Relaxed structures: GaNbO4

A uniaxial stress strained GaNbO4 along [110]. Positive strain is tensile. Indices refer to the conventional cell of the ordered crystal (I-4). On the cubic axes of the simpler crystal in which Nb and Ga aren't told apart, [110] is of the type <100>. The atoms and the rest of the lattice relaxed, so that the only stress is the imposed one.

GaNbO4 (I-4), relaxed in WC (SIESTA):
{"group": "I-4", "cell": {"a": 5.837, "c": 8.444}, "sites": [["Ga", "2a", 0, 0, 0], ["Nb", "2d", 0, 0.5, 0.75], ["O", "8g", 0.0652, 0.2494, 0.8751]]}

GaNbO4 (I-4), -1% uniaxial strain along [110], relaxed in PBEsol (our DFT code):
{"group": "C2", "cell": {"a": 8.35, "b": 8.468, "c": 5.944, "beta": 134.61}, "sites": [["Ga", "2a", 0, 0, 0], ["Nb", "2b", 0, 0.75, 0.5], ["O", "4c", 0.0105, 0.8752, 0.2594], ["O", "4c", 0.2491, 0.1248, 0.2398]]}

GaNbO4 (I-4), -1% uniaxial strain along [110], relaxed in LDA (VASP):
{"group": "C2", "cell": {"a": 8.335, "b": 8.457, "c": 5.935, "beta": 134.6}, "sites": [["Ga", "2a", 0, 0, 0], ["Nb", "2b", 0, 0.75, 0.5], ["O", "4c", 0.0107, 0.8762, 0.2576], ["O", "4c", 0.2471, 0.1239, 0.2377]]}

GaNbO4 (I-4), -1% uniaxial strain along [110], relaxed in r2SCAN (our DFT code):
{"group": "C2", "cell": {"a": 8.348, "b": 8.464, "c": 5.941, "beta": 134.62}, "sites": [["Ga", "2a", 0, 0, 0], ["Nb", "2b", 0, 0.75, 0.5], ["O", "4c", 0.0112, 0.8754, 0.2597], ["O", "4c", 0.2487, 0.1246, 0.2386]]}

GaNbO4 (I-4), -1% uniaxial strain along [110], relaxed in HSE06 (our DFT code):
{"group": "C2", "cell": {"a": 8.331, "b": 8.449, "c": 5.932, "beta": 134.6}, "sites": [["Ga", "2a", 0, 0, 0], ["Nb", "2b", 0, 0.75, 0.5], ["O", "4c", 0.0075, 0.875, 0.2569], ["O", "4c", 0.2496, 0.125, 0.2433]]}

GaNbO4 (I-4), +1% uniaxial strain along [110], relaxed in PBEsol (our DFT code):
{"group": "C2", "cell": {"a": 8.397, "b": 8.396, "c": 5.981, "beta": 134.59}, "sites": [["Ga", "2a", 0, 0, 0], ["Nb", "2b", 0, 0.25, 0.5], ["O", "4c", 0.0042, 0.1244, 0.2536], ["O", "4c", 0.2496, 0.8756, 0.2466]]}

GaNbO4 (I-4), +1% uniaxial strain along [110], relaxed in LDA (VASP):
{"group": "C2", "cell": {"a": 8.383, "b": 8.384, "c": 5.97, "beta": 134.59}, "sites": [["Ga", "2a", 0, 0, 0], ["Nb", "2b", 0, 0.25, 0.5], ["O", "4c", 0.0047, 0.1235, 0.2521], ["O", "4c", 0.2475, 0.8765, 0.2441]]}

GaNbO4 (I-4), +1% uniaxial strain along [110], relaxed in r2SCAN (our DFT code):
{"group": "C2", "cell": {"a": 8.392, "b": 8.393, "c": 5.978, "beta": 134.58}, "sites": [["Ga", "2a", 0, 0, 0], ["Nb", "2b", 0, 0.25, 0.5], ["O", "4c", 0.0042, 0.1242, 0.2532], ["O", "4c", 0.2491, 0.8758, 0.246]]}

GaNbO4 (I-4), +2% uniaxial strain along [110], relaxed in PBEsol (our DFT code):
{"group": "C2", "cell": {"a": 8.361, "b": 8.359, "c": 5.998, "beta": 134.18}, "sites": [["Ga", "2a", 0, 0, 0], ["Nb", "2b", 0, 0.25, 0.5], ["O", "4c", 0.0032, 0.1242, 0.2529], ["O", "4c", 0.2498, 0.8758, 0.249]]}

GaNbO4 (I-4), +2% uniaxial strain along [110], relaxed in LDA (VASP):
{"group": "C2", "cell": {"a": 8.346, "b": 8.347, "c": 5.987, "beta": 134.18}, "sites": [["Ga", "2a", 0, 0, 0], ["Nb", "2b", 0, 0.25, 0.5], ["O", "4c", 0.0043, 0.1233, 0.252], ["O", "4c", 0.2478, 0.8767, 0.2459]]}

GaNbO4 (I-4), +2% uniaxial strain along [110], relaxed in r2SCAN (our DFT code):
{"group": "C2", "cell": {"a": 8.356, "b": 8.355, "c": 5.995, "beta": 134.17}, "sites": [["Ga", "2a", 0, 0, 0], ["Nb", "2b", 0, 0.25, 0.5], ["O", "4c", 0.0027, 0.124, 0.2519], ["O", "4c", 0.2493, 0.876, 0.2488]]}

GaNbO4 (I-4), +2% uniaxial strain along [110], relaxed in HSE06 (our DFT code):
{"group": "C2", "cell": {"a": 8.339, "b": 8.339, "c": 5.984, "beta": 134.17}, "sites": [["Ga", "2a", 0, 0, 0], ["Nb", "2b", 0, 0.25, 0.5], ["O", "4c", 0.0014, 0.1245, 0.2515], ["O", "4c", 0.2499, 0.3755, 0.7489]]}

GaNbO4 (I-4), +2% uniaxial strain along [110], other dimensions held, relaxed in PBEsol (our DFT code):
{"group": "I-4m2", "cell": {"a": 5.964, "c": 8.603}, "sites": [["Ga", "2a", 0, 0, 0], ["Nb", "2d", 0, 0.5, 0.75], ["O", "8i", 0, 0.2492, 0.8746]]}

GaNbO4 (I-4), +2% uniaxial strain along [110], other dimensions held, relaxed in LDA (VASP):
{"group": "F222", "cell": {"a": 8.419, "b": 8.422, "c": 8.588}, "sites": [["Ga", "4a", 0, 0, 0], ["Nb", "4d", 0.25, 0.25, 0.75], ["O", "16k", 0.1236, 0.1236, 0.8756]]}

GaNbO4 (I-4), +2% uniaxial strain along [110], other dimensions held, relaxed in r2SCAN (our DFT code):
{"group": "F222", "cell": {"a": 8.431, "b": 8.432, "c": 8.601}, "sites": [["Ga", "4a", 0, 0, 0], ["Nb", "4c", 0.25, 0.25, 0.25], ["O", "16k", 0.1244, 0.1244, 0.1252]]}

GaNbO4 (I-4), +2% uniaxial strain along [110], other dimensions held, relaxed in HSE06 (our DFT code):
{"group": "F222", "cell": {"a": 8.414, "b": 8.415, "c": 8.584}, "sites": [["Ga", "4a", 0, 0, 0], ["Nb", "4c", 0.25, 0.25, 0.25], ["O", "16k", 0.1248, 0.1248, 0.1256]]}

GaNbO4 (I-4), +2% uniaxial strain along [110], other dimensions held, relaxed in WC (SIESTA) (doubtful: the cell's symmetry or starting geometry may have kept it from a lower structure):
{"group": "F222", "cell": {"a": 8.257, "b": 8.422, "c": 8.444}, "sites": [["Ga", "4a", 0, 0, 0], ["Nb", "4c", 0.25, 0.25, 0.25], ["O", "16k", 0.1236, 0.1246, 0.1247]]}
